Relaxed structures: P63/mmc Sr(10-10) on Fm-3m SrS(100)

3 cells of Sr(10-10) on 5 of SrS(100), with [1-210] along [011]; the film is strained by +0.0% and −0.4% in the plane and +0.3% along its normal. The learned potential PET-MAD placed the film on the substrate, for up to three pairs of terminations. DFT then relaxed up to 6 Å on each side of the interface, with the rest of the substrate held and the rest of the film rigid, and the same atoms of each slab alone.

The interface (S30Sr54), relaxed in r2SCAN+rVV10:
84
Lattice="4.2603 0 0 0 21.3013 0 0 0 44.8" pbc="T T F"
S 0.004 0.003 7.226
S 0.004 4.264 7.226
S 0.004 8.524 7.226
S 0.004 12.784 7.226
S 0.004 17.044 7.226
Sr 2.134 2.133 7.272
Sr 2.134 6.393 7.272
Sr 2.134 10.653 7.272
Sr 2.134 14.913 7.272
Sr 2.134 19.174 7.272
Sr 0.005 0.004 10.214
S 2.133 2.134 10.229
Sr 0.005 4.264 10.214
S 2.133 6.395 10.229
Sr 0.005 8.524 10.214
S 2.133 10.655 10.229
Sr 0.005 12.785 10.214
S 2.133 14.915 10.229
Sr 0.005 17.045 10.214
S 2.133 19.175 10.229
S 0 0 13.236
Sr 2.13 2.13 13.236
S 0 4.26 13.236
Sr 2.13 6.39 13.236
S 0 8.521 13.236
Sr 2.13 10.651 13.236
S 0 12.781 13.236
Sr 2.13 14.911 13.236
S 0 17.041 13.236
Sr 2.13 19.171 13.236
Sr 0 0 16.249
S 2.13 2.13 16.249
Sr 0 4.26 16.249
S 2.13 6.39 16.249
Sr 0 8.521 16.249
S 2.13 10.651 16.249
Sr 0 12.781 16.249
S 2.13 14.911 16.249
Sr 0 17.041 16.249
S 2.13 19.171 16.249
S 4.259 4.259 19.225
Sr 2.129 6.403 19.234
Sr 2.129 14.897 19.234
S 4.259 17.041 19.225
S 4.259 0 19.341
Sr 2.129 2.121 19.287
S 4.259 8.531 19.253
Sr 2.129 10.65 19.256
S 4.259 12.77 19.254
Sr 2.129 19.179 19.288
Sr 4.258 4.361 22.155
S 2.129 6.409 22.211
Sr 4.26 8.486 22.24
Sr 4.259 12.813 22.24
S 2.129 14.89 22.212
Sr 4.258 16.939 22.155
S 2.127 2.209 22.322
S 2.128 10.65 22.28
S 2.127 19.091 22.322
Sr 4.257 0 22.421
Sr 2.117 3.023 25.245
Sr 2.116 18.278 25.244
Sr 2.109 10.65 25.251
Sr 4.197 6.876 26.39
Sr 4.194 14.427 26.387
Sr 4.234 0 26.901
Sr 0.004 3.567 28.937
Sr 4.25 10.654 28.881
Sr 0.005 17.738 28.936
Sr 2.116 0.003 30.212
Sr 2.116 7.104 30.212
Sr 2.116 14.204 30.212
Sr 2.116 3.553 32.687
Sr 2.116 10.654 32.687
Sr 2.116 17.754 32.687
Sr 4.248 0.006 33.935
Sr 4.248 7.106 33.935
Sr 4.248 14.207 33.935
Sr 4.248 3.55 36.381
Sr 4.248 10.65 36.381
Sr 4.248 17.751 36.381
Sr 2.118 0 37.58
Sr 2.118 7.101 37.58
Sr 2.118 14.201 37.58

The strained slab of P63/mmc Sr(10-10) alone (Sr24), relaxed in r2SCAN+rVV10:
24
Lattice="4.2603 0 0 0 21.3013 0 0 0 25.6" pbc="T T F"
Sr 2.13 3.56 6.682
Sr 2.132 10.657 6.681
Sr 2.133 17.756 6.689
Sr 0.004 0.008 7.869
Sr 0.006 7.106 7.867
Sr 0.001 14.206 7.87
Sr 4.255 3.558 10.305
Sr 4.255 10.658 10.303
Sr 4.259 17.759 10.309
Sr 2.13 0.008 11.55
Sr 2.13 7.109 11.55
Sr 2.13 14.209 11.55
Sr 2.13 3.559 14.026
Sr 2.13 10.659 14.026
Sr 2.13 17.759 14.026
Sr 0.002 0.011 15.274
Sr 0.002 7.112 15.274
Sr 0.002 14.212 15.274
Sr 0.001 3.555 17.72
Sr 0.001 10.656 17.72
Sr 0.001 17.756 17.72
Sr 2.132 0.006 18.919
Sr 2.132 7.106 18.919
Sr 2.132 14.207 18.919
